Relaxed point defects in SbPAs2Ga4 (Pmn21)

Each is one defect in a periodic cell, named by the atoms that it adds and removes. Nearby atoms may have rearranged, and its site needn't be the most stable one. Unless it was free, the lattice is the bulk crystal's, which may come from another functional.

One Ga vacancy (As12Ga23P6Sb6, charge -3), relaxed in r2SCAN+rVV10:
47
Lattice="0 6.9522 -6.6342 8.0423 0 -6.6342 -8.0423 -6.9522 -6.6342" pbc="T T T"
Ga 0.003 -1.021 -17.273
P 0.004 1.241 -16.587
Ga 0.01 -5.666 -14.197
Ga 0.005 1.14 -14.183
Ga 5.885 4.568 -14.151
Ga -2.019 -2.331 -14.108
Ga 2.048 -2.323 -14.111
Ga 3.989 1.01 -13.968
Ga -4.008 1.015 -13.922
As -2.032 -4.647 -13.258
P -3.981 -1.26 -13.261
As 1.999 2.31 -13.267
As -2.012 2.287 -13.247
Sb 0.007 -1.166 -12.95
Ga -3.933 -1.37 -10.852
Ga 3.912 -1.338 -10.883
Ga 4.023 5.688 -10.927
Ga -1.88 -4.495 -10.755
Ga -1.812 2.382 -10.755
Ga 1.78 2.399 -10.787
Ga 6.139 2.368 -10.816
Ga 1.899 -4.519 -10.75
As 1.789 -2.189 -10.055
As -6.045 -2.291 -9.959
As -1.805 -2.193 -10.017
Sb -4.002 1.123 -9.975
P 0.006 1.17 -10.019
Sb 3.973 1.158 -9.993
As 2.01 4.698 -9.963
As 6.043 4.664 -9.964
Sb -4.001 -5.8 -9.941
Ga 0.002 1.293 -7.696
Ga -2.192 -2.42 -7.607
Ga 2.144 -2.4 -7.637
Ga 2.188 4.579 -7.497
Ga 4.034 1.03 -7.359
Sb -0.022 -1.155 -6.696
P 3.995 -1.24 -6.672
As -2.033 2.28 -6.651
As -6.011 -4.643 -6.617
P -4.034 -1.257 -6.646
As 2.017 2.29 -6.642
Sb 0.003 5.786 -6.643
Ga 1.884 2.371 -4.172
Ga -0.009 -1.014 -4.064
As -2.018 -2.241 -3.341
P -0.005 1.251 -3.323

One Ga vacancy (As12Ga23P6Sb6, charge -2, atomic moments summing to 0.6 μB), relaxed in r2SCAN+rVV10:
47
Lattice="0 6.9522 -6.6342 8.0423 0 -6.6342 -8.0423 -6.9522 -6.6342" pbc="T T T"
Ga 0.013 -1.031 -17.282
P 0.024 1.228 -16.575
Ga 0.018 -5.666 -14.204
Ga -0.001 1.143 -14.179
Ga -2.018 -2.316 -14.113
Ga 2.036 -2.317 -14.099
Ga 5.884 4.574 -14.15
Ga 3.989 1.019 -13.968
Ga -4.011 1.036 -13.932
As -2.023 -4.645 -13.274
P -3.979 -1.244 -13.275
As -2.002 2.3 -13.261
As 1.995 2.303 -13.274
Sb -0.004 -1.163 -12.911
Ga 3.916 -1.352 -10.882
Ga -3.959 -1.339 -10.881
Ga 4.033 5.67 -10.932
Ga -1.846 -4.563 -10.796
Ga 1.907 -4.509 -10.758
Ga -1.819 2.379 -10.773
Ga 1.811 2.367 -10.803
Ga 6.144 2.36 -10.811
As 1.772 -2.181 -10.058
As -1.89 -2.266 -10.008
Sb -4.004 1.133 -9.974
Sb 3.986 1.139 -9.98
P -0.004 1.191 -9.99
As 2.01 4.684 -9.967
As 6.052 4.661 -9.96
Sb -4.004 -5.799 -9.942
As -6.038 -2.29 -9.944
Ga -0.007 1.318 -7.671
Ga -2.181 -2.382 -7.575
Ga 2.143 -2.397 -7.646
Ga 2.182 4.59 -7.505
Ga 4.027 1.03 -7.351
P 3.994 -1.244 -6.668
Sb -0.003 -1.14 -6.691
As -6.011 -4.638 -6.618
P -4.043 -1.248 -6.643
As -2.039 2.29 -6.641
As 2.021 2.302 -6.642
Sb 0.001 5.789 -6.646
Ga 1.886 2.376 -4.178
Ga -0.006 -1.022 -4.062
As -2.017 -2.254 -3.339
P 0.003 1.247 -3.323

One interstitial P atom (As12Ga24P7Sb6, charge +1), loosely relaxed in r2SCAN+rVV10:
49
Lattice="0 6.9522 -6.6342 8.0423 0 -6.6342 -8.0423 -6.9522 -6.6342" pbc="T T T"
Ga 0.029 -1.556 -17.272
P -0.85 0.004 -15.803
Ga 0.022 -5.679 -14.212
Ga -2.149 -2.432 -14.201
Ga 5.94 4.601 -14.104
Ga -4.002 1.028 -14.026
Ga 4.056 1.036 -14.003
Ga 0.04 1.757 -13.999
Sb 0.041 -1.064 -13.504
P -3.985 -1.221 -13.334
As -1.979 -4.643 -13.246
As -2.133 2.42 -13.216
As 2.186 2.422 -13.21
Ga -4.089 -1.2 -10.993
Ga 1.922 -4.515 -10.896
Ga 4.021 -1.304 -10.925
Ga 6.147 2.109 -10.886
Ga 4.077 5.595 -10.935
Ga -1.948 -4.318 -10.818
Ga -1.926 2.422 -10.767
Ga 1.948 2.431 -10.765
Ga -0.018 -0.903 -10.708
As 1.963 -2.237 -10.052
Sb -3.882 -5.864 -9.991
As -5.906 -2.486 -9.997
As -2.057 -2.047 -10.004
Sb -4.08 1.179 -9.975
P 0.015 1.331 -10.016
As 5.953 4.329 -10.015
Sb 4.005 1.067 -9.936
As 2.032 4.695 -9.938
P -0.005 -5.01 -9.711
Ga -5.813 -2.367 -7.558
Ga 2.181 -2.289 -7.566
Ga 0.044 1.274 -7.634
Ga -2.129 -2.276 -7.537
Ga 2.159 4.594 -7.49
Ga 4.07 1.052 -7.314
As -6.005 -4.636 -6.693
P -4.002 -1.186 -6.655
P 4.052 -1.205 -6.661
As -1.989 2.282 -6.693
As 2.049 2.299 -6.671
Sb 0.03 -1.136 -6.65
Sb 0.034 5.816 -6.578
Ga 1.957 2.2 -4.215
Ga 0.013 -1.073 -4.014
As -2 -2.269 -3.294
P 0.036 1.171 -3.32

One interstitial P atom (As12Ga24P7Sb6, charge +3), loosely relaxed in r2SCAN+rVV10:
49
Lattice="0 6.9522 -6.6342 8.0423 0 -6.6342 -8.0423 -6.9522 -6.6342" pbc="T T T"
Ga -0.077 -1.04 -17.228
P -0.001 1.23 -16.584
Ga -0.095 -5.632 -14.243
Ga -2.031 -2.441 -14.156
Ga 2.165 -2.192 -14.199
Ga 0.052 1.296 -14.223
Ga 5.761 4.515 -14.215
Ga -3.838 1.113 -14.06
Ga 4.014 1.032 -13.947
As 2.04 2.3 -13.252
As -2.093 -4.653 -13.217
P -4.083 -1.187 -13.232
Sb 0.004 -1.126 -13.223
As -1.931 2.338 -13.242
P -5.829 0.035 -12.373
Ga 4.004 -1.262 -10.894
Ga 3.983 5.646 -10.88
Ga -1.88 -4.595 -10.769
Ga -3.926 -1.337 -10.791
Ga -1.849 2.377 -10.798
Ga 1.849 2.353 -10.802
Ga 6.115 2.357 -10.806
Ga 1.846 -4.515 -10.743
Ga 0.021 -1.013 -10.602
Sb -4.05 -5.807 -10
As -6.057 -2.285 -9.982
Sb -4.008 1.173 -9.969
As 1.961 4.652 -9.969
As -1.917 -2.33 -9.911
As 2.009 -2.256 -9.922
P -0.004 1.236 -9.929
Sb 3.993 1.154 -9.948
As 6.001 4.635 -9.946
Ga 0.008 1.271 -7.572
Ga 2.162 4.47 -7.552
Ga -2.1 -2.351 -7.469
Ga 2.165 -2.384 -7.473
Ga 3.996 1.011 -7.339
As -6.043 -4.667 -6.63
P -3.992 -1.23 -6.632
P 4.025 -1.227 -6.611
Sb 0.036 -1.139 -6.616
As -2.01 2.303 -6.643
As 2.018 2.263 -6.599
Sb -0.025 5.773 -6.613
Ga 1.831 2.357 -4.156
Ga -0.018 -1.026 -4.001
As -2.014 -2.29 -3.348
P -0.04 1.235 -3.327

One interstitial P atom (As12Ga24P7Sb6, charge -1), loosely relaxed in r2SCAN+rVV10:
49
Lattice="0 6.9522 -6.6342 8.0423 0 -6.6342 -8.0423 -6.9522 -6.6342" pbc="T T T"
Ga 0.111 -1.27 -17.273
P -0.756 0.456 -16.088
Ga 0.016 -5.688 -14.231
Ga -2.141 -2.449 -14.208
Ga 5.929 4.576 -14.118
Ga -3.949 0.996 -14.038
Ga 4.024 0.995 -13.992
Ga -0.048 0.91 -13.94
As -2.078 -4.72 -13.349
P -3.996 -1.256 -13.344
As 1.984 2.185 -13.295
As -2.018 2.257 -13.218
Sb 0.022 -1.529 -13.056
Ga 1.891 -4.324 -10.995
Ga -1.907 -4.121 -10.991
Ga -4.147 -1.119 -10.986
Ga 4.085 -1.175 -10.913
Ga 6.185 2.261 -10.853
Ga 1.889 2.406 -10.85
Ga 4.146 5.672 -10.907
Ga -1.973 2.393 -10.777
Ga 0.001 -0.948 -10.504
Sb -3.78 -5.771 -10.008
As -5.945 -2.428 -9.991
Sb 4.026 1.194 -9.953
Sb -4.185 1.253 -9.977
P -0.015 1.342 -9.967
As 6.101 4.502 -10.01
As 2.075 4.687 -9.993
As 2.089 -2.109 -9.943
As -2.158 -1.933 -9.918
P 0.005 -4.487 -9.776
Ga 0.016 1.26 -7.602
Ga 2.142 -2.474 -7.525
Ga -5.818 -2.386 -7.541
Ga -2.118 -2.419 -7.505
Ga 2.159 4.547 -7.534
Ga 3.976 0.941 -7.34
As -5.949 -4.682 -6.755
Sb 0.026 -1.19 -6.667
As -2.021 2.267 -6.675
P 4.007 -1.315 -6.64
P -3.977 -1.242 -6.634
As 2.022 2.27 -6.644
Sb 0.043 5.791 -6.623
Ga 1.99 2.226 -4.162
Ga 0.041 -1.068 -4.034
As -1.979 -2.263 -3.312
P 0.034 1.183 -3.345

One interstitial P atom (As12Ga24P7Sb6, charge -3), loosely relaxed in r2SCAN+rVV10:
49
Lattice="0 6.9522 -6.6342 8.0423 0 -6.6342 -8.0423 -6.9522 -6.6342" pbc="T T T"
Ga 0.023 -1.089 -17.274
P 0.029 1.191 -16.669
Ga 0.068 -5.841 -14.178
Ga -1.987 -2.652 -14.116
Ga 1.971 -2.557 -14.117
Ga 5.897 4.484 -14.111
Ga -3.812 0.81 -13.935
Ga 3.864 0.99 -13.93
As -2.106 -4.971 -13.358
P -3.814 -1.414 -13.233
Sb 0.151 -0.199 -13.18
As -1.946 2.232 -13.224
As 1.898 2.252 -13.21
P -0.024 -2.728 -12.948
Ga -1.752 -4.559 -10.973
Ga 1.857 -4.642 -10.947
Ga 3.896 -1.328 -10.892
Ga -3.939 -1.33 -10.839
Ga -1.873 2.365 -10.756
Ga 1.843 2.372 -10.756
Ga 4.041 5.65 -10.843
Ga 0.018 -0.886 -10.693
Ga 6.151 2.315 -10.739
Sb -3.874 -5.827 -9.934
As 1.909 -2.371 -9.912
As -6.037 -2.347 -9.935
As -1.913 -2.316 -9.891
Sb -4.036 1.128 -9.946
Sb 3.977 1.092 -9.925
As 2.009 4.646 -9.904
As 6.091 4.612 -9.915
P -0.005 1.327 -9.768
Ga -0.058 -4.145 -8.256
Ga -2.375 -2.413 -7.387
Ga 2.125 -2.421 -7.433
Ga -0.042 1.312 -7.444
Ga 2.278 4.479 -7.444
Ga 3.931 0.812 -7.306
As -5.834 -4.93 -6.722
P 4.014 -1.365 -6.579
P -4.293 -1.25 -6.619
Sb -0.092 -1.166 -6.638
As -2.131 2.225 -6.56
Sb 0.057 5.617 -6.619
As 2.049 2.215 -6.547
Ga 1.944 2.285 -4.08
Ga -0.002 -1.062 -4.016
As -2.031 -2.281 -3.313
P 0.021 1.188 -3.29

One interstitial P atom (As12Ga24P7Sb6, charge +2, atomic moments summing to 0.5 μB), loosely relaxed in r2SCAN+rVV10:
49
Lattice="0 6.9522 -6.6342 8.0423 0 -6.6342 -8.0423 -6.9522 -6.6342" pbc="T T T"
Ga -0.019 -1.019 -17.249
P 0.022 1.247 -16.593
Ga -0.051 -5.623 -14.201
Ga 2.124 -2.18 -14.211
Ga 0.053 1.3 -14.227
Ga 5.685 4.453 -14.241
Ga -2.075 -2.432 -14.146
Ga -3.831 1.097 -14.038
Ga 4.024 1.023 -13.948
As -2.063 -4.653 -13.203
P -4.033 -1.231 -13.237
Sb -0.019 -1.108 -13.225
As -1.929 2.345 -13.237
As 2.046 2.303 -13.25
P -5.995 0.009 -12.862
Ga 3.989 -1.262 -10.889
Ga 4.016 5.643 -10.859
Ga -1.863 -4.565 -10.752
Ga -3.977 -1.267 -10.833
Ga -1.854 2.37 -10.783
Ga 1.87 2.356 -10.799
Ga 6.159 2.367 -10.785
Ga 1.896 -4.529 -10.731
Ga 0.008 -1.013 -10.594
Sb -4.016 -5.803 -9.98
As -6.044 -2.274 -9.99
As -1.962 -2.293 -9.914
As 1.997 -2.252 -9.903
Sb -3.999 1.177 -9.936
P 0.011 1.244 -9.925
Sb 4.021 1.161 -9.939
As 1.984 4.646 -9.944
As 6.049 4.645 -9.939
Ga 0.01 1.261 -7.566
Ga 2.131 -2.368 -7.454
Ga -2.13 -2.349 -7.466
Ga 2.154 4.434 -7.519
Ga 4.025 0.996 -7.328
As -5.978 -4.56 -6.591
P -4.028 -1.235 -6.625
P 4.012 -1.239 -6.596
Sb 0.003 -1.141 -6.583
As 2.029 2.219 -6.574
As -2.015 2.277 -6.614
Sb -0.139 5.669 -6.626
Ga 1.864 2.365 -4.129
Ga -0.002 -1.021 -3.965
As -2.015 -2.287 -3.357
P 0 1.239 -3.283

One interstitial P atom (As12Ga24P7Sb6, charge -2, atomic moments summing to 0.5 μB), loosely relaxed in r2SCAN+rVV10:
49
Lattice="0 6.9522 -6.6342 8.0423 0 -6.6342 -8.0423 -6.9522 -6.6342" pbc="T T T"
Ga -0.012 -1.061 -17.26
P -0.013 1.226 -16.63
Ga -0.094 1.592 -14.321
Ga 0.047 -5.848 -14.194
Ga -2.005 -2.628 -14.168
Ga 5.88 4.496 -14.104
Ga -3.841 0.833 -13.962
Ga 3.876 0.966 -13.927
As -2.087 -4.935 -13.348
P -3.801 -1.385 -13.252
As 1.987 2.448 -13.266
As -2.082 2.359 -13.211
P 0.028 -2.678 -13.14
Sb 0.773 -0.34 -12.881
Ga -1.847 -4.578 -10.939
Ga 1.85 -4.598 -10.868
Ga -3.989 -1.31 -10.888
Ga 3.922 -1.311 -10.943
Ga 4.006 5.677 -10.89
Ga 6.125 2.331 -10.759
Ga 1.823 2.417 -10.775
Ga -1.915 2.395 -10.74
Ga -0.094 -0.839 -10.526
As -6.039 -2.338 -9.988
As -1.971 -2.311 -9.959
As 1.904 -2.297 -9.972
Sb 3.937 1.12 -9.971
As 6.042 4.638 -9.955
Sb -3.957 -5.805 -9.94
Sb -4.067 1.131 -9.931
As 1.991 4.692 -9.909
P -0.03 1.382 -9.766
Ga -5.94 -2.744 -7.584
Ga -2.249 -2.342 -7.472
Ga 2.127 -2.29 -7.533
Ga 2.283 4.546 -7.457
Ga 3.941 0.876 -7.359
Ga -0.043 1.365 -7.433
P -4.213 -1.33 -6.665
As -5.865 -5.001 -6.648
P 4.001 -1.307 -6.621
Sb -0.048 -1.123 -6.623
As -2.154 2.228 -6.566
As 2.065 2.266 -6.595
Sb 0.049 5.634 -6.61
Ga 1.894 2.317 -4.147
Ga -0.045 -1.033 -4.003
As -2.062 -2.257 -3.307
P 0 1.213 -3.301

One interstitial As atom (As13Ga24P6Sb6, charge +1), loosely relaxed in r2SCAN+rVV10:
49
Lattice="0 6.9522 -6.6342 8.0423 0 -6.6342 -8.0423 -6.9522 -6.6342" pbc="T T T"
Ga 0.041 -1.001 -17.325
P -0.077 1.243 -16.539
Ga -0.15 -5.717 -14.271
Ga -1.981 -2.583 -14.169
Ga -0.058 1.337 -14.198
Ga 5.907 4.619 -14.173
Ga -3.759 0.857 -13.972
Ga 3.979 1.071 -14.017
P -3.821 -1.432 -13.352
Sb -0.007 -1.079 -13.297
As 1.993 2.309 -13.309
As -2.007 2.398 -13.27
As -2.138 -4.817 -13.248
As 1.195 -4.03 -13.045
As -5.668 0.857 -12.473
Ga -3.923 -1.346 -10.987
Ga 4.074 -1.198 -10.957
Ga 6.146 2.398 -10.889
Ga 4.052 5.68 -10.864
Ga -1.922 -4.589 -10.811
Ga 1.868 2.383 -10.849
Ga -1.847 2.458 -10.839
Ga 0.028 -0.979 -10.68
Ga 1.659 -4.348 -10.598
Sb -4.025 1.2 -10.113
As -1.921 -2.294 -9.986
As -5.989 -2.249 -10.027
Sb 4.018 1.205 -9.972
P -0.008 1.28 -9.981
As 2.016 4.66 -9.98
As 6.115 4.654 -9.987
Sb -4.063 -5.782 -9.914
As 2.069 -2.109 -9.886
Ga -5.846 -2.165 -7.601
Ga -0.007 1.297 -7.616
Ga -2.109 -2.316 -7.547
Ga 2.255 4.517 -7.535
Ga 2.171 -2.344 -7.437
Ga 3.911 0.98 -7.344
P -3.973 -1.173 -6.694
As -2.043 2.327 -6.738
Sb 0.089 5.754 -6.673
P 4.044 -1.241 -6.61
Sb 0.017 -1.117 -6.646
As 1.981 2.286 -6.628
Ga 1.85 2.389 -4.164
Ga 0.033 -1.006 -4.025
P -0.029 1.262 -3.356
As -1.977 -2.229 -3.35

One interstitial As atom (As13Ga24P6Sb6, charge +3), loosely relaxed in r2SCAN+rVV10:
49
Lattice="0 6.9522 -6.6342 8.0423 0 -6.6342 -8.0423 -6.9522 -6.6342" pbc="T T T"
Ga -0.082 -1.057 -17.375
P 0.02 1.225 -16.55
As 1.902 -0.1 -15.157
Ga -0.032 -5.704 -14.266
Ga -2.173 -2.413 -14.211
Ga 5.878 4.605 -14.15
Ga -0.192 1.423 -14.142
Ga -4.032 0.985 -13.996
Ga 4.152 1.113 -13.957
As -2.022 -4.666 -13.308
P -4.004 -1.255 -13.326
Sb -0.033 -1.163 -13.297
As 2.008 2.298 -13.334
As -2.185 2.414 -13.243
Ga -3.958 -1.301 -10.976
Ga -1.902 -4.564 -10.868
Ga 4.021 -1.232 -10.925
Ga 4.005 5.663 -10.947
Ga 1.876 -4.541 -10.812
Ga 1.901 2.379 -10.847
Ga 6.171 2.375 -10.831
Ga -1.791 2.473 -10.818
Ga 0.061 -0.982 -10.631
Sb -4.002 -5.803 -9.968
As -6.023 -2.262 -9.978
As -1.925 -2.287 -10.022
As 2.025 -2.264 -9.989
Sb -3.967 1.166 -10.009
Sb 4.028 1.185 -9.973
P 0.029 1.272 -9.981
As 6.023 4.649 -9.999
As 2 4.671 -10.012
Ga -2.13 -2.304 -7.571
Ga 0.045 1.291 -7.603
Ga 2.161 4.587 -7.564
Ga 2.14 -2.348 -7.544
Ga -5.864 -2.582 -7.434
Ga 4.015 1.026 -7.34
P -4.051 -1.214 -6.701
P 4.003 -1.23 -6.667
Sb 0.001 -1.131 -6.662
As 2.043 2.332 -6.666
Sb 0.011 5.79 -6.701
As -6.054 -4.801 -6.611
As -1.948 2.347 -6.645
Ga 1.883 2.257 -4.237
Ga 0.012 -1.017 -4.048
P 0.004 1.246 -3.351
As -1.99 -2.234 -3.341

One interstitial As atom (As13Ga24P6Sb6, charge -1), loosely relaxed in r2SCAN+rVV10:
49
Lattice="0 6.9522 -6.6342 8.0423 0 -6.6342 -8.0423 -6.9522 -6.6342" pbc="T T T"
Ga 0.159 -0.98 -17.266
P -0.157 1.317 -16.632
Ga -0.018 1.253 -14.277
Ga 0.02 -5.747 -14.16
Ga -2.141 -2.426 -14.193
Ga 5.905 4.506 -14.172
Ga 3.931 0.954 -13.997
Ga -4.039 0.965 -13.942
As -2.049 -4.69 -13.292
P -3.999 -1.298 -13.287
Sb -0.005 -1.178 -13.334
As -2.046 2.274 -13.338
As 1.966 2.287 -13.275
Ga -4.087 -1.497 -10.937
Ga 3.982 -1.272 -10.916
Ga -1.789 2.468 -10.939
Ga 4.079 5.617 -10.942
Ga 1.784 -4.617 -10.825
Ga -2.012 -4.508 -10.826
Ga 1.849 2.38 -10.818
Ga 6.214 2.385 -10.811
Ga -0.058 -0.935 -10.718
Sb -4.058 -5.865 -9.958
As -6.09 -2.613 -9.972
As -2.024 -2.239 -9.971
As 1.877 -2.215 -10.028
Sb 4.017 1.186 -10.007
P -0.038 1.278 -9.98
As 2.033 4.656 -9.972
As 6.131 4.668 -9.995
As -5.356 0.096 -9.759
Sb -3.89 2.414 -9.542
Ga 2.155 -2.411 -7.586
Ga -0.034 1.253 -7.61
Ga -5.898 -2.458 -7.528
Ga -2.148 -2.382 -7.51
Ga 2.164 4.539 -7.51
Ga 4.027 0.97 -7.386
P -4.045 -1.295 -6.664
P 4.027 -1.288 -6.694
Sb 0.018 -1.17 -6.671
As 2.023 2.226 -6.695
As -6.004 -4.723 -6.593
As -2.044 2.235 -6.61
Sb 0.02 5.722 -6.615
Ga 1.807 2.12 -4.262
Ga 0.068 -0.999 -4.048
As -1.934 -2.181 -3.371
P -0.034 1.179 -3.27

One interstitial As atom (As13Ga24P6Sb6, charge -3), loosely relaxed in r2SCAN+rVV10:
49
Lattice="0 6.9522 -6.6342 8.0423 0 -6.6342 -8.0423 -6.9522 -6.6342" pbc="T T T"
Ga 0.015 -1.088 -17.262
P 0.026 1.188 -16.663
Ga 0.076 -5.835 -14.178
Ga -2.063 -2.673 -14.132
Ga 2.007 -2.539 -14.13
Ga 5.896 4.489 -14.115
Ga -3.802 0.809 -13.932
Ga 3.871 0.999 -13.927
As -2.117 -4.991 -13.36
P -3.845 -1.41 -13.23
Sb 0.253 -0.14 -13.195
As -1.919 2.216 -13.227
As 1.915 2.28 -13.206
As -0.051 -2.76 -12.89
Ga -1.759 -4.566 -10.968
Ga 1.865 -4.663 -10.942
Ga 3.891 -1.338 -10.895
Ga -3.941 -1.34 -10.838
Ga -1.873 2.361 -10.759
Ga 1.836 2.373 -10.751
Ga 4.034 5.649 -10.842
Ga 0.044 -0.891 -10.718
Ga 6.145 2.311 -10.741
Sb -3.882 -5.83 -9.931
As 1.912 -2.386 -9.909
As -6.04 -2.349 -9.943
As -1.913 -2.313 -9.889
Sb -4.03 1.117 -9.942
Sb 3.969 1.083 -9.932
As 2.003 4.647 -9.901
As 6.08 4.606 -9.918
P -0.01 1.317 -9.772
Ga -0.049 -4.126 -8.265
Ga -2.37 -2.421 -7.379
Ga 2.127 -2.394 -7.44
Ga -0.044 1.316 -7.449
Ga 2.255 4.484 -7.442
Ga 3.915 0.805 -7.315
As -5.818 -4.926 -6.723
P 4.013 -1.365 -6.575
P -4.277 -1.24 -6.618
Sb -0.089 -1.159 -6.638
As -2.127 2.233 -6.562
Sb 0.046 5.626 -6.609
As 2.045 2.217 -6.549
Ga 1.938 2.282 -4.082
Ga -0.004 -1.061 -4.016
As -2.033 -2.285 -3.317
P 0.015 1.188 -3.289

One interstitial As atom (As13Ga24P6Sb6, charge +2, atomic moments summing to 0.6 μB), loosely relaxed in r2SCAN+rVV10:
49
Lattice="0 6.9522 -6.6342 8.0423 0 -6.6342 -8.0423 -6.9522 -6.6342" pbc="T T T"
Ga -0.071 -0.991 -17.349
P -0.102 1.303 -16.632
As 1.906 -0.119 -15.148
Ga -0.041 -5.698 -14.252
Ga -2.165 -2.396 -14.232
Ga -0.175 1.388 -14.234
Ga 5.913 4.587 -14.119
Ga -4.044 0.998 -13.999
Ga 4.146 1.023 -13.931
As -2.055 -4.649 -13.349
P -3.997 -1.245 -13.328
Sb -0.01 -1.184 -13.302
As 2.014 2.272 -13.347
As -2.142 2.366 -13.251
Ga -3.991 -1.265 -10.967
Ga -1.934 -4.5 -10.922
Ga 4.059 -1.266 -10.885
Ga 1.887 2.378 -10.864
Ga 4.008 5.695 -10.945
Ga 1.822 -4.546 -10.81
Ga 6.16 2.379 -10.825
Ga -1.818 2.451 -10.819
Ga 0.047 -0.975 -10.634
Sb -4.013 -5.765 -9.981
As -6.028 -2.277 -9.968
As 2.019 -2.262 -9.994
As -1.959 -2.245 -10.015
Sb -4.008 1.193 -9.991
Sb 4.012 1.173 -9.985
P 0.018 1.277 -9.981
As 2.01 4.67 -10.013
As 6.034 4.67 -10.018
Ga -2.078 -2.343 -7.552
Ga 0.039 1.288 -7.6
Ga 2.17 4.588 -7.562
Ga 2.173 -2.369 -7.549
Ga -5.784 -2.544 -7.405
Ga 3.999 1.024 -7.359
P 4.025 -1.231 -6.67
Sb 0.044 -1.144 -6.662
As 2.034 2.33 -6.663
Sb 0.028 5.795 -6.679
As -6.059 -4.784 -6.615
P -3.95 -1.265 -6.624
As -1.964 2.322 -6.638
Ga 1.855 2.261 -4.228
Ga 0.01 -1.026 -4.042
As -1.968 -2.263 -3.305
P -0.017 1.237 -3.342

One interstitial As atom (As13Ga24P6Sb6, charge -2, atomic moments summing to 0.5 μB), loosely relaxed in r2SCAN+rVV10:
49
Lattice="0 6.9522 -6.6342 8.0423 0 -6.6342 -8.0423 -6.9522 -6.6342" pbc="T T T"
Ga -0.025 -1.056 -17.254
P -0.017 1.233 -16.638
Ga -0.1 1.527 -14.302
Ga 0.048 -5.841 -14.205
Ga -2.077 -2.637 -14.181
Ga 5.878 4.495 -14.103
Ga -3.837 0.824 -13.969
Ga 3.886 0.982 -13.922
As -2.1 -4.95 -13.358
As 1.98 2.469 -13.279
P -3.834 -1.389 -13.246
As -2.087 2.365 -13.216
As -0.002 -2.72 -13.057
Sb 0.866 -0.316 -12.873
Ga -1.846 -4.562 -10.953
Ga 3.934 -1.317 -10.951
Ga 1.855 -4.602 -10.87
Ga -3.991 -1.321 -10.878
Ga 4.004 5.687 -10.891
Ga 6.119 2.326 -10.752
Ga 1.823 2.423 -10.78
Ga -1.921 2.387 -10.741
Ga -0.078 -0.838 -10.53
As -6.048 -2.337 -9.985
As -1.961 -2.302 -9.96
As 1.918 -2.301 -9.978
Sb 3.932 1.111 -9.98
As 6.031 4.637 -9.958
Sb -3.955 -5.794 -9.947
Sb -4.072 1.125 -9.922
As 1.989 4.696 -9.913
P -0.03 1.382 -9.765
Ga -5.898 -2.743 -7.582
Ga -2.228 -2.337 -7.477
Ga 2.136 -2.267 -7.543
Ga 2.259 4.549 -7.46
Ga 3.929 0.876 -7.371
Ga -0.045 1.365 -7.431
As -5.855 -5.006 -6.654
P -4.183 -1.323 -6.671
P 4.004 -1.301 -6.623
Sb -0.037 -1.121 -6.618
As -2.153 2.232 -6.558
As 2.062 2.271 -6.595
Sb 0.039 5.649 -6.606
Ga 1.893 2.316 -4.149
Ga -0.051 -1.035 -4.002
As -2.063 -2.264 -3.305
P 0 1.21 -3.308

One interstitial Sb atom (As12Ga24P6Sb7, charge +1), relaxed in r2SCAN+rVV10:
49
Lattice="0 6.9522 -6.6342 8.0423 0 -6.6342 -8.0423 -6.9522 -6.6342" pbc="T T T"
Ga -0.323 -0.796 -17.39
P -0.213 1.482 -16.616
Sb 1.719 -0.725 -15.836
Ga -0.087 -5.661 -14.22
Ga -2.206 -2.403 -14.202
Ga -0.097 1.367 -14.239
Ga 5.881 4.567 -14.147
Ga -4.044 1.034 -14.014
Ga 3.983 1.063 -13.983
Sb -0.038 -1.177 -13.37
As -2.1 -4.626 -13.275
P -4.017 -1.211 -13.299
As 1.975 2.325 -13.309
As -2.112 2.386 -13.327
Ga -3.857 -1.201 -10.962
Ga 4.029 5.584 -10.972
Ga 4.122 -1.215 -10.856
Ga -1.847 2.439 -10.898
Ga 6.183 2.356 -10.865
Ga 1.782 -4.517 -10.76
Ga -2.045 -4.337 -10.826
Ga 1.897 2.442 -10.847
Ga 0.173 -0.931 -10.68
Sb -3.986 -5.908 -10.005
As 2.088 -2.233 -9.984
As -1.835 -2.076 -9.978
Sb 4.026 1.216 -9.96
Sb -4.024 1.269 -9.978
P 0.026 1.311 -10.023
As 6.014 4.615 -10.001
As 2.014 4.705 -9.946
As -5.021 -2.997 -9.661
Ga -0.014 1.3 -7.638
Ga -2.122 -2.28 -7.525
Ga 2.131 -2.349 -7.523
Ga 2.139 4.606 -7.481
Ga 3.976 1.041 -7.343
Ga -5.71 -2.565 -7.235
P 4.004 -1.231 -6.688
As -2.042 2.296 -6.673
As 1.984 2.318 -6.669
Sb -0.041 5.814 -6.664
As -6.086 -4.805 -6.552
P -3.967 -1.178 -6.574
Sb 0.02 -1.103 -6.643
Ga 1.861 2.201 -4.235
Ga 0.031 -1 -4.016
As -1.939 -2.277 -3.325
P -0.023 1.245 -3.31
